Relaxed structures from a DFT study of N on O's site in Si2N2O (Cmc21)

They can include metastable forms, forms that only their symmetry keeps from distorting, and reference structures, such as a clean host or a free molecule. Many lattices were held, and may come from another functional. Learned potentials proposed many of the starting structures, and made any amorphous part.

A supercell with the defect (65 N, 31 O and 64 Si atoms, charge +1, net moment 2 μB), relaxed in HSE06:
160
Lattice="4.4423 8.2515 -9.7118 -4.4423 -8.2515 -9.7118 -13.327 -2.7505 0" pbc="T T T"
N -1.943 -0.684 -18.669
Si -11.756 -3.581 -16.994
Si -10.458 -0.835 -16.986
Si -7.315 -0.827 -16.999
Si -1.569 -0.829 -16.998
O -8.884 -1.153 -16.752
O -13.328 -3.903 -16.75
N -11.384 -2.073 -16.237
N -6.389 -2.07 -16.241
N -2.495 -2.072 -16.241
N -6.938 0.68 -16.242
N -1.948 0.677 -16.239
Si -10.47 -4.674 -14.569
Si -7.335 -4.695 -14.59
Si -11.757 -1.922 -14.567
Si -6.021 -1.91 -14.578
Si -2.863 -1.911 -14.578
Si -10.458 0.828 -14.566
Si -7.311 0.839 -14.574
Si -1.575 0.838 -14.571
O -8.893 -4.359 -14.326
O -4.442 -1.652 -14.313
O -8.883 1.142 -14.323
O -0.004 1.144 -14.321
N -10.837 -6.179 -13.81
N -11.38 -3.429 -13.811
N -6.438 -3.423 -13.818
N -2.446 -3.425 -13.818
N -10.837 -0.679 -13.813
N -6.926 -0.669 -13.811
N -1.958 -0.672 -13.81
N -6.389 2.076 -13.812
N -2.498 2.075 -13.813
Si -7.326 -6.359 -12.147
Si -10.468 -6.329 -12.139
Si -11.746 -3.575 -12.14
Si -6.191 -3.552 -12.148
Si -2.691 -3.553 -12.147
Si -10.467 -0.823 -12.142
Si -7.33 -0.79 -12.148
Si -1.556 -0.791 -12.147
Si -6.012 1.932 -12.141
Si -2.873 1.934 -12.142
Si -1.569 4.674 -12.141
Si 1.572 4.673 -12.141
N -4.441 -3.798 -11.987
O -8.895 -6.656 -11.9
O -13.324 -3.894 -11.904
O -8.889 -1.143 -11.909
O -4.443 1.601 -11.899
O 0.001 4.348 -11.901
N -15.255 -7.593 -11.369
N -11.387 -7.571 -11.384
N -10.832 -4.82 -11.383
N -6.953 -4.842 -11.37
N -11.378 -2.07 -11.384
N -6.431 -2.063 -11.373
N -2.454 -2.064 -11.372
N -10.832 0.682 -11.384
N -6.937 0.692 -11.38
N -1.949 0.692 -11.382
N -6.386 3.436 -11.383
N -2.499 3.437 -11.385
N 1.946 6.181 -11.385
Si -16.198 -10.179 -9.708
Si -14.888 -7.435 -9.681
Si -11.748 -7.426 -9.71
Si -6.015 -7.43 -9.71
Si -10.464 -4.673 -9.71
Si -7.322 -4.684 -9.683
Si -11.754 -1.923 -9.713
Si -6.026 -1.919 -9.695
Si -2.859 -1.919 -9.694
Si -10.458 0.827 -9.713
Si -7.313 0.836 -9.706
Si -1.572 0.836 -9.71
Si -6.013 3.581 -9.71
Si -2.871 3.584 -9.713
Si -1.568 6.329 -9.712
Si 1.573 6.327 -9.713
O -13.323 -7.099 -9.463
O -4.443 -7.093 -9.481
O -8.888 -4.347 -9.469
O -4.442 -1.611 -9.523
O -8.885 1.146 -9.468
O 0 1.147 -9.471
O -4.442 3.904 -9.466
O 0.003 6.652 -9.464
N -11.379 -8.933 -8.957
N -10.828 -6.182 -8.957
N -6.938 -6.188 -8.951
N -11.382 -3.431 -8.957
N -6.383 -3.436 -8.958
N -2.501 -3.436 -8.957
N -10.831 -0.682 -8.96
N -6.936 -0.676 -8.952
N -1.949 -0.675 -8.952
N -6.386 2.072 -8.955
N -2.497 2.073 -8.959
N -6.942 4.819 -8.955
N -1.944 4.822 -8.957
N 1.946 4.819 -8.957
N -15.275 -8.939 -8.949
Si -10.457 -6.329 -7.284
Si -7.314 -6.334 -7.277
Si -11.754 -3.581 -7.285
Si -6.014 -3.582 -7.277
Si -2.869 -3.582 -7.276
Si -10.458 -0.835 -7.292
Si -7.312 -0.827 -7.277
Si -1.57 -0.828 -7.279
Si -6.013 1.923 -7.284
Si -2.869 1.918 -7.29
Si -1.571 4.673 -7.288
Si 1.571 4.671 -7.289
O -8.886 -6.654 -7.039
O -13.326 -3.901 -7.042
O -4.441 -3.903 -7.045
O -8.885 -1.147 -7.041
O -4.44 1.604 -7.039
O 0 4.354 -7.031
N -15.27 -7.573 -6.528
N -10.831 -4.821 -6.529
N -6.939 -4.823 -6.529
N -11.381 -2.072 -6.529
N -6.387 -2.072 -6.53
N -2.495 -2.071 -6.531
N -10.834 0.675 -6.535
N -6.932 0.679 -6.528
N -1.945 0.681 -6.528
N -6.392 3.429 -6.528
N -2.493 3.428 -6.534
Si -10.456 -4.669 -4.858
Si -7.314 -4.667 -4.856
Si -11.758 -1.926 -4.86
Si -6.009 -1.924 -4.857
Si -2.867 -1.923 -4.856
Si -10.435 0.803 -4.879
Si -7.299 0.823 -4.857
Si -1.569 0.825 -4.858
O -8.885 -4.345 -4.615
O -4.438 -1.6 -4.618
O -8.876 1.138 -4.616
O 0 1.161 -4.61
N -11.382 -3.428 -4.1
N -6.387 -3.43 -4.102
N -2.492 -3.429 -4.101
N -10.832 -0.682 -4.099
N -6.928 -0.681 -4.1
N -1.944 -0.679 -4.101
N -2.496 2.069 -4.1
Si -11.755 -3.581 -2.428
Si -10.442 -0.859 -2.435
Si -7.299 -0.831 -2.429
Si -1.571 -0.834 -2.429
O -13.327 -3.898 -2.183
O -8.874 -1.16 -2.193
N -11.381 -2.071 -1.671
N -6.379 -2.069 -1.672
N -1.947 0.677 -1.672
